Relaxed point defects in K2Pb2O3 (I213)

Each is one defect in a periodic cell, named by the atoms that it adds and removes. Nearby atoms may have rearranged, and its site needn't be the most stable one. Unless it was free, the lattice is the bulk crystal's, which may come from another functional.

N in place of one O atom (K16NO23Pb16, charge +1), loosely relaxed in r2SCAN:
56
Lattice="-8.4492 -8.4492 0 -8.4492 0 -8.4492 0 -8.4492 -8.4492" pbc="T T T"
K -14.979 -14.993 -15.001
O -8.781 -8.473 -14.859
K -10.362 -10.765 -14.599
O -12.584 -10.582 -12.938
Pb -12.69 -12.762 -12.708
Pb -12.54 -8.404 -12.695
Pb -8.557 -8.389 -12.677
O -6.376 -8.132 -12.699
Pb -12.68 -16.817 -12.617
O -10.538 -13.045 -12.648
Pb -8.42 -4.321 -12.608
O -8.475 -10.561 -12.405
K -10.732 -10.795 -10.762
K -14.563 -10.357 -10.752
K -6.235 -10.445 -10.797
O -12.952 -12.71 -10.544
O -12.271 -8.458 -10.521
K -10.77 -14.628 -10.351
O -4.263 -8.532 -10.376
K -6.205 -6.425 -10.43
K -10.828 -6.052 -10.441
O -8.5 -6.268 -8.897
O -8.446 -14.77 -8.824
Pb -8.777 -8.402 -8.81
Pb -8.417 -4.084 -8.557
Pb -8.391 -12.61 -8.493
O -14.771 -8.741 -8.462
O -10.58 -3.849 -8.502
Pb -4.297 -12.576 -8.431
O -10.571 -12.387 -8.436
Pb -12.604 -8.466 -8.375
Pb -4.277 -4.152 -8.391
Pb -4.279 -8.491 -8.244
O -4.236 -6.368 -8.116
O -12.654 -6.292 -8.141
O -6.814 -8.765 -7.641
N -8.009 -8.616 -6.77
K -10.364 -6.055 -6.568
K -6.476 -6.325 -6.495
K -1.902 -6.137 -6.53
O -8.209 -4.206 -6.39
O -8.174 -12.784 -6.331
K -6.544 -1.893 -6.172
K -10.353 -10.801 -6.149
K -6.38 -10.729 -6.032
Pb -8.324 -8.45 -4.505
O -4.248 -2.063 -4.525
O -2.148 -4.469 -4.256
Pb -4.314 -4.246 -4.307
Pb -8.378 -4.282 -4.205
O -6.247 -8.146 -4.107
O -8.373 -10.59 -3.962
K -2.307 -2.254 -2.359
O -4.555 -4.209 -2.141
K -6.132 -6.525 -1.919
Pb -8.491 -8.492 -0.113

N in place of one O atom (K16NO23Pb16, charge +3), loosely relaxed in r2SCAN:
56
Lattice="-8.4492 -8.4492 0 -8.4492 0 -8.4492 0 -8.4492 -8.4492" pbc="T T T"
K -14.976 -14.938 -14.973
O -8.784 -8.452 -14.854
K -10.334 -10.779 -14.586
O -12.539 -10.583 -12.873
Pb -12.654 -16.802 -12.688
Pb -12.662 -12.78 -12.696
Pb -12.473 -8.419 -12.66
Pb -8.522 -8.398 -12.686
O -6.353 -8.099 -12.668
O -10.509 -13.048 -12.645
Pb -8.443 -4.285 -12.607
O -8.442 -10.565 -12.42
K -10.734 -10.878 -10.794
K -6.188 -10.402 -10.842
K -14.525 -10.406 -10.704
O -12.947 -12.752 -10.538
O -12.12 -8.44 -10.48
K -10.901 -5.945 -10.476
K -10.702 -14.578 -10.387
O -4.133 -8.502 -10.446
K -6.185 -6.464 -10.399
Pb -9.146 -8.431 -9.03
O -8.418 -14.735 -8.791
O -8.645 -6.413 -8.781
Pb -8.379 -12.576 -8.489
O -14.762 -8.734 -8.505
Pb -8.452 -4.182 -8.55
O -10.592 -3.842 -8.49
Pb -4.323 -12.528 -8.436
O -10.557 -12.382 -8.432
Pb -3.936 -8.5 -8.354
Pb -4.258 -4.188 -8.391
Pb -12.62 -8.413 -8.348
O -12.715 -6.243 -8.16
O -4.218 -6.424 -8.116
O -7.166 -8.83 -7.58
N -8.194 -8.891 -6.853
K -1.876 -6.103 -6.502
K -10.465 -6.016 -6.538
K -6.391 -6.35 -6.44
O -8.187 -4.277 -6.401
O -8.147 -12.663 -6.307
K -10.431 -10.805 -6.161
K -6.541 -1.905 -6.201
K -6.271 -10.71 -5.912
O -4.259 -2.048 -4.556
Pb -8.33 -8.45 -4.356
O -2.152 -4.424 -4.284
Pb -4.333 -4.214 -4.318
O -6.232 -8.176 -4.207
Pb -8.352 -4.287 -4.208
O -8.371 -10.532 -3.908
K -2.312 -2.266 -2.365
O -4.569 -4.164 -2.149
K -6.138 -6.476 -1.938
Pb -8.474 -8.448 -0.104

N in place of one O atom (K16NO23Pb16, atomic moments summing to 0.7 μB), loosely relaxed in r2SCAN:
56
Lattice="-8.4492 -8.4492 0 -8.4492 0 -8.4492 0 -8.4492 -8.4492" pbc="T T T"
K -14.986 -14.985 -14.993
O -8.755 -8.451 -14.797
K -10.36 -10.757 -14.598
O -12.659 -10.571 -13.003
O -10.557 -12.984 -12.679
Pb -12.727 -12.74 -12.733
O -6.34 -8.143 -12.682
Pb -8.512 -8.388 -12.628
Pb -8.401 -4.286 -12.63
O -8.447 -10.565 -12.385
K -10.746 -10.753 -10.771
K -14.579 -10.363 -10.774
K -6.148 -10.359 -10.768
O -12.972 -12.675 -10.572
O -12.375 -8.456 -10.572
O -3.921 -8.449 -10.575
K -10.748 -14.596 -10.374
K -6.132 -6.541 -10.375
K -10.77 -6.144 -10.379
O -8.442 -14.785 -8.762
O -8.445 -6.339 -8.81
Pb -8.498 -8.52 -8.581
Pb -8.382 -12.61 -8.52
O -10.555 -12.375 -8.467
O -14.792 -8.756 -8.459
Pb -8.397 -4.164 -8.517
O -10.569 -3.927 -8.458
Pb -4.299 -12.614 -8.411
O -6.312 -8.756 -8.443
Pb -12.616 -8.513 -8.403
Pb -4.148 -8.51 -8.404
Pb -4.277 -4.166 -8.41
O -12.684 -6.336 -8.153
O -4.214 -6.335 -8.148
K -6.489 -6.532 -6.551
K -1.911 -6.15 -6.551
K -10.421 -6.096 -6.551
N -8.889 -8.467 -6.351
O -8.152 -4.251 -6.352
O -8.151 -12.651 -6.346
K -10.432 -10.823 -6.146
K -6.483 -10.373 -6.149
K -6.543 -1.912 -6.149
O -4.244 -2.123 -4.541
Pb -12.615 -8.392 -4.295
Pb -4.14 -8.393 -4.295
O -6.303 -8.155 -4.259
Pb -4.305 -4.297 -4.283
O -2.126 -4.531 -4.239
Pb -8.385 -4.288 -4.177
Pb -8.494 -8.38 -4.123
O -8.441 -10.561 -3.891
K -2.313 -2.306 -2.318
O -4.541 -4.231 -2.122
K -6.151 -6.555 -1.931
Pb -0.065 -0.066 -0.067

N in place of one O atom (K16NO23Pb16, charge +2, atomic moments summing to 0.7 μB), loosely relaxed in r2SCAN:
56
Lattice="-8.4492 -8.4492 0 -8.4492 0 -8.4492 0 -8.4492 -8.4492" pbc="T T T"
K -14.979 -14.964 -15
O -8.773 -8.45 -14.857
K -10.34 -10.781 -14.595
O -12.562 -10.588 -12.919
Pb -12.643 -16.808 -12.69
O -10.521 -13.043 -12.68
Pb -12.677 -12.779 -12.723
Pb -12.505 -8.421 -12.681
Pb -8.526 -8.394 -12.689
O -6.341 -8.122 -12.682
Pb -8.408 -4.31 -12.612
O -8.447 -10.566 -12.437
K -10.724 -10.851 -10.795
K -6.192 -10.42 -10.847
K -14.517 -10.4 -10.729
O -12.921 -12.75 -10.555
O -12.209 -8.464 -10.509
K -10.879 -6.001 -10.47
K -10.699 -14.583 -10.405
O -4.128 -8.509 -10.431
K -6.176 -6.449 -10.426
Pb -8.982 -8.415 -8.954
O -8.579 -6.358 -8.902
O -8.42 -14.739 -8.809
Pb -8.431 -4.143 -8.559
Pb -8.375 -12.578 -8.493
O -14.796 -8.744 -8.515
O -10.579 -3.861 -8.485
Pb -4.306 -12.561 -8.439
O -10.559 -12.375 -8.438
Pb -12.63 -8.454 -8.368
Pb -4.252 -4.182 -8.407
Pb -3.983 -8.514 -8.338
O -12.687 -6.278 -8.162
O -4.2 -6.432 -8.127
O -7.164 -8.753 -7.473
N -8.261 -8.662 -6.739
K -10.399 -6.077 -6.563
K -1.872 -6.102 -6.51
K -6.39 -6.363 -6.432
O -8.174 -4.285 -6.405
O -8.149 -12.702 -6.325
K -10.365 -10.777 -6.152
K -6.542 -1.907 -6.203
K -6.336 -10.671 -5.957
O -4.24 -2.053 -4.563
O -2.129 -4.439 -4.268
Pb -4.305 -4.229 -4.326
Pb -8.355 -8.438 -4.248
O -6.248 -8.172 -4.177
Pb -8.357 -4.291 -4.217
O -8.371 -10.557 -3.931
K -2.299 -2.285 -2.365
O -4.546 -4.175 -2.158
K -6.119 -6.499 -1.934
Pb -8.503 -8.458 -0.112
